Relaxed structures: R3m NiS(11-20) on P3221 SiO2(01-11)

6 cells of NiS(11-20) on 3 of SiO2(01-11), with [1-105] along [1-213]; the film is strained by +1.7% and −3.9% in the plane and +1.0% along its normal. The learned potential PET-MAD placed the film on the substrate, for up to three pairs of terminations. DFT then relaxed up to 6 Å on each side of the interface, with the rest of the substrate held and the rest of the film rigid, and the same atoms of each slab alone.

The interface (54 Ni, 108 O, 54 S and 54 Si atoms), relaxed in r2SCAN+rVV10:
270
Lattice="-2.437 6.8404 0 -12.185 -6.8404 0 0 0 48" pbc="T T F"
O -13.514 -1.362 7.308
O -8.64 -1.362 7.308
O -3.766 -1.362 7.308
O -10.377 -3.368 8.107
O -7.94 3.472 8.107
O -3.065 3.472 8.107
Si -9.454 -2.025 8.422
Si -4.58 -2.025 8.422
Si -2.143 4.815 8.422
O -12.298 -5.225 8.572
O -9.861 1.616 8.572
O -4.987 1.616 8.572
Si -10.875 -4.575 8.992
Si -8.438 2.265 8.992
Si -3.564 2.265 8.992
O -12.319 0.99 9.121
O -7.445 0.99 9.121
O -2.571 0.99 9.121
O -10.539 -0.976 9.211
O -5.665 -0.976 9.211
O -3.228 5.864 9.211
Si -10.815 0.562 9.277
Si -5.941 0.562 9.277
Si -1.067 0.562 9.277
O -13.479 -2.534 9.78
O -8.605 -2.534 9.78
O -6.168 4.306 9.78
O -11.085 -4.132 10.553
O -8.648 2.708 10.553
O -3.774 2.708 10.553
O -10.47 0.84 11.223
O -5.596 0.84 11.223
O -0.722 0.84 11.223
Si -13.465 -2.137 11.311
Si -8.591 -2.137 11.311
Si -6.154 4.703 11.311
O -12.473 -0.868 11.595
O -7.599 -0.867 11.595
O -2.725 -0.868 11.595
Si -12.012 -4.604 11.745
Si -9.575 2.236 11.745
Si -4.701 2.236 11.745
O -10.006 -1.704 11.946
O -5.132 -1.704 11.946
O -2.695 5.136 11.946
O -13.042 -3.454 12.174
O -8.168 -3.454 12.174
Si -11.025 -0.511 12.165
Si -6.151 -0.511 12.165
Si -1.277 -0.511 12.165
O -5.731 3.386 12.174
O -11.078 -4.918 13.001
O -8.641 1.922 13.001
O -3.767 1.922 13.001
O -11.078 -0.194 13.741
O -6.204 -0.194 13.741
O -1.33 -0.194 13.741
Si -11.053 -4.657 14.596
Si -8.616 2.183 14.596
Si -3.742 2.183 14.596
O -12.947 -1.725 14.744
O -8.073 -1.725 14.744
O -3.199 -1.725 14.744
O -10.093 -3.396 14.917
O -7.656 3.445 14.917
O -2.782 3.444 14.917
Si -12.012 -0.438 15.032
Si -7.138 -0.438 15.032
Si -2.264 -0.438 15.032
O -12.53 -4.321 15.147
O -10.093 2.519 15.147
O -5.219 2.519 15.147
O -12.947 0.849 15.319
O -8.073 0.849 15.319
O -3.199 0.849 15.319
Si -13.49 -3.06 15.467
Si -8.616 -3.06 15.467
Si -6.179 3.78 15.467
O -11.078 -0.683 16.322
O -6.204 -0.683 16.322
O -1.33 -0.683 16.322
O -13.515 -2.799 17.063
O -8.641 -2.799 17.063
O -6.204 4.042 17.063
Si -11.053 -0.421 17.918
Si -6.179 -0.421 17.918
Si -1.305 -0.421 17.918
O -10.51 -4.33 18.066
O -8.073 2.51 18.066
O -3.199 2.51 18.066
O -10.093 0.84 18.238
O -5.219 0.84 18.238
O -0.345 0.84 18.238
Si -9.575 -3.043 18.353
Si -7.138 3.797 18.353
Si -2.264 3.797 18.353
O -12.53 -0.085 18.468
O -7.656 -0.085 18.468
O -2.782 -0.085 18.468
O -10.51 -1.756 18.64
O -5.636 -1.756 18.64
O -3.199 5.085 18.64
Si -11.053 -5.665 18.789
Si -8.616 1.176 18.789
Si -3.742 1.176 18.789
O -8.641 -3.287 19.644
O -6.204 3.553 19.644
O -1.33 3.553 19.644
O -11.078 -5.403 20.384
O -8.641 1.437 20.384
O -3.767 1.437 20.384
Si -13.455 -2.966 21.233
Si -8.655 -3.05 21.246
Si -6.15 3.834 21.244
O -5.785 -0.094 21.251
O -0.784 -0.021 21.339
O -7.703 -1.785 21.547
O -12.489 -1.695 21.492
O -10.371 -0.113 21.58
Si -4.791 1.135 21.609
O -5.177 5.075 21.594
Si -12.005 -5.603 21.686
O -5.204 -2.654 21.745
Si -9.508 1.239 21.739
O -10.128 -2.727 21.794
O -2.745 4.223 21.768
O -5.629 2.476 21.95
O -8.091 -4.371 21.959
O -12.907 -4.29 21.965
Si -6.221 -1.435 22.056
Si -3.696 5.482 22.111
Si -11.046 -1.447 22.188
O -4.007 0.636 22.919
O -11.05 -5.842 22.952
O -8.497 1.227 22.998
O -6.255 -1.246 23.657
O -3.595 5.862 23.68
O -11.17 -1.313 23.776
O -2.745 2.304 24.343
Si -3.757 1.061 24.449
Si -10.994 -5.62 24.561
Si -8.424 1.465 24.602
O -5.217 4.165 24.611
O -13.273 -2.664 24.669
O -9.943 -4.436 24.887
Si -7.093 -1.305 25.033
O -7.42 2.699 24.983
Si -4.406 5.529 25.038
O -12.485 -5.196 25.06
O -8.141 -2.522 25.111
Si -12.143 -1.542 25.068
O -13.008 -0.17 25.234
O -7.833 0.105 25.224
O -5.108 1.555 25.199
O -9.866 1.811 25.205
Si -1.475 2.729 25.225
O -3.114 -0.162 25.269
Si -5.89 2.958 25.427
Si -8.605 -3.988 25.703
O -5.901 -1.468 26.169
O -11.342 -2.061 26.313
O -3.528 5.455 26.383
S -2.344 2.791 27.266
S -5.614 3.681 27.469
S -11.512 0.692 27.594
S -6.008 -1.818 27.771
S -8.951 -0.384 27.837
S -11.715 -5.095 27.945
Ni -11.085 -3.04 27.899
Ni -2.314 -1.038 27.852
Ni -2.239 4.917 27.871
Ni -8.725 -4.12 27.967
Ni -4.357 2.02 28.311
Ni -7.493 3.202 28.407
Ni -1.523 1.229 28.612
Ni -7.893 -2.055 28.715
Ni -13.121 0.137 28.928
Ni -10.754 -0.765 28.967
Ni -5.68 -0.132 29.04
S -12.689 -2.041 29.15
S -3.502 0.215 29.148
Ni -8.084 0.83 29.323
S -9.388 2.752 29.339
S -3.044 6.27 29.41
S -9.794 -2.712 29.561
S -6.169 1.899 29.604
S -5.973 -1.333 31.033
S -11.737 0.937 31.015
S -2.756 3.217 31.031
S -5.534 4.434 31.044
S -12.115 -4.723 31.104
S -8.854 -0.21 31.111
Ni -10.086 -3.777 31.434
Ni -12.932 -2.647 31.366
Ni -3.919 -0.353 31.368
Ni -9.652 1.912 31.398
Ni -3.527 5.341 31.403
Ni -6.754 0.793 31.462
S -8.211 -3.295 32.624
Ni -4.717 -2.324 32.637
S -11.085 -2.141 32.625
S -13.89 -1.01 32.633
S -2.111 0.136 32.623
S -7.798 2.419 32.636
Ni -10.863 -5.743 32.671
Ni -7.587 -1.185 32.661
Ni -10.481 -0.037 32.679
S -4.921 1.275 32.656
Ni -1.521 2.251 32.675
Ni -4.347 3.397 32.653
Ni -9.996 -3.753 33.907
Ni -12.839 -2.613 33.907
Ni -3.903 -0.333 33.907
Ni -6.746 0.807 33.907
Ni -9.59 1.947 33.907
Ni -3.497 5.367 33.907
S -12.153 -4.675 34.264
S -6.061 -1.255 34.264
S -8.904 -0.115 34.264
S -11.747 1.025 34.264
S -2.811 3.305 34.264
S -5.654 4.445 34.264
S -9.105 -2.965 35.826
S -11.948 -1.825 35.826
S -3.013 0.455 35.826
S -5.856 1.595 35.826
S -8.699 2.736 35.826
S -2.607 6.156 35.826
Ni -6.975 -2.04 36.187
Ni -9.818 -0.9 36.187
Ni -12.661 0.24 36.187
Ni -0.882 1.38 36.187
Ni -3.725 2.52 36.187
Ni -6.568 3.66 36.187
S -11.269 -4.984 37.401
Ni -7.786 -4.019 37.425
Ni -10.629 -2.879 37.425
Ni -13.473 -1.739 37.425
S -5.177 -1.563 37.401
Ni -1.694 -0.599 37.425
S -8.02 -0.423 37.401
Ni -4.537 0.541 37.425
S -10.863 0.717 37.401
Ni -7.38 1.681 37.425
S -1.927 2.997 37.401
S -4.77 4.137 37.401
Ni -6.986 -1.967 38.71
Ni -9.829 -0.827 38.71
Ni -12.672 0.313 38.71
Ni -0.893 1.453 38.71
Ni -3.736 2.593 38.71
Ni -6.579 3.733 38.71
S -8.987 -2.995 39.1
S -11.83 -1.855 39.1
S -2.894 0.426 39.1
S -5.737 1.566 39.1
S -8.581 2.706 39.1
S -2.488 6.126 39.1
Ni -10.882 -3.708 40.043
Ni -4.79 -0.288 40.043
Ni -7.633 0.852 40.043
Ni -10.476 1.992 40.043
Ni -1.54 4.272 40.043
Ni -4.384 5.412 40.043
S -9.943 -5.519 40.683
S -12.786 -4.379 40.683
S -3.851 -2.099 40.683
S -6.694 -0.959 40.683
S -9.537 0.181 40.683
S -3.445 3.601 40.683

The strained slab of R3m NiS(11-20) alone (54 Ni and 54 S atoms), relaxed in r2SCAN+rVV10:
108
Lattice="-2.437 6.8404 0 -12.185 -6.8404 0 0 0 26.88" pbc="T T F"
S -4.459 -1.689 6.856
S -10.146 0.59 6.856
S -1.21 2.871 6.856
S -10.703 -5.501 7.221
S -7.454 -0.942 7.221
S -4.205 3.619 7.221
Ni -8.743 -4.44 7.731
Ni -11.429 -3.368 7.711
Ni -2.493 -1.089 7.711
Ni -5.495 0.121 7.731
Ni -8.179 1.191 7.711
Ni -2.246 4.681 7.731
Ni -12.553 -5.343 8.396
Ni -5.99 -2.124 8.399
Ni -9.303 -0.783 8.396
Ni -11.676 0.157 8.399
Ni -2.74 2.437 8.399
Ni -6.054 3.777 8.396
S -12.533 -1.775 8.697
S -3.597 0.505 8.697
S -9.283 2.785 8.697
S -9.685 -2.844 8.782
S -6.436 1.717 8.782
S -3.187 6.278 8.782
S -12.084 -4.682 10.434
S -5.955 -1.293 10.422
S -8.835 -0.122 10.434
S -11.642 0.987 10.422
S -2.706 3.267 10.422
S -5.585 4.438 10.434
Ni -10.049 -3.739 10.778
Ni -12.882 -2.594 10.779
Ni -3.947 -0.314 10.779
Ni -6.8 0.821 10.778
Ni -9.633 1.966 10.779
Ni -3.551 5.381 10.778
Ni -10.847 -5.734 11.996
S -8.204 -3.266 11.982
Ni -4.76 -2.306 12.028
S -11.049 -2.125 12.006
Ni -7.598 -1.174 11.996
S -13.891 -0.986 11.982
Ni -10.446 -0.025 12.028
S -2.113 0.155 12.006
S -4.955 1.295 11.982
Ni -1.51 2.255 12.028
S -7.8 2.435 12.006
Ni -4.348 3.386 11.996
Ni -10 -3.74 13.266
Ni -12.843 -2.6 13.266
Ni -3.908 -0.319 13.266
Ni -6.751 0.821 13.266
Ni -9.594 1.961 13.266
Ni -3.502 5.381 13.266
S -12.157 -4.662 13.623
S -6.065 -1.241 13.623
S -8.908 -0.101 13.623
S -11.751 1.039 13.623
S -2.816 3.319 13.623
S -5.659 4.459 13.623
S -9.11 -2.951 15.185
S -11.953 -1.811 15.185
S -3.017 0.469 15.185
S -5.86 1.609 15.185
S -8.703 2.749 15.185
S -2.611 6.17 15.185
Ni -6.979 -2.026 15.546
Ni -9.822 -0.886 15.546
Ni -12.665 0.254 15.546
Ni -0.887 1.394 15.546
Ni -3.73 2.534 15.546
Ni -6.573 3.674 15.546
S -11.274 -4.97 16.76
Ni -7.791 -4.006 16.785
Ni -10.634 -2.865 16.785
Ni -13.477 -1.725 16.785
S -5.181 -1.55 16.76
Ni -1.698 -0.585 16.785
S -8.024 -0.41 16.76
Ni -4.541 0.555 16.785
S -10.867 0.731 16.76
Ni -7.385 1.695 16.785
S -1.932 3.011 16.76
S -4.775 4.151 16.76
Ni -6.99 -1.953 18.069
Ni -9.833 -0.813 18.069
Ni -12.676 0.327 18.069
Ni -0.898 1.467 18.069
Ni -3.741 2.607 18.069
Ni -6.584 3.747 18.069
S -8.991 -2.981 18.46
S -11.834 -1.841 18.46
S -2.899 0.439 18.46
S -5.742 1.579 18.46
S -8.585 2.719 18.46
S -2.492 6.14 18.46
Ni -10.887 -3.694 19.402
Ni -4.794 -0.274 19.402
Ni -7.637 0.866 19.402
Ni -10.48 2.006 19.402
Ni -1.545 4.286 19.402
Ni -4.388 5.426 19.402
S -9.948 -5.506 20.042
S -12.791 -4.365 20.042
S -3.855 -2.085 20.042
S -6.698 -0.945 20.042
S -9.541 0.195 20.042
S -3.449 3.615 20.042
